Relaxed structures from a DFT study of gaseous HF; name: hydrogen fluoride

They can include metastable forms and fragments. An ion may have rearranged or come apart. Learned potentials proposed many of the starting structures.

The cation of FH (1 F and 1 H atoms, charge +1, doublet), relaxed in ωB97X-D3(BJ):
2
pbc="F F F"
F 0.502 0.052 -0.031
H -0.502 -0.052 0.031
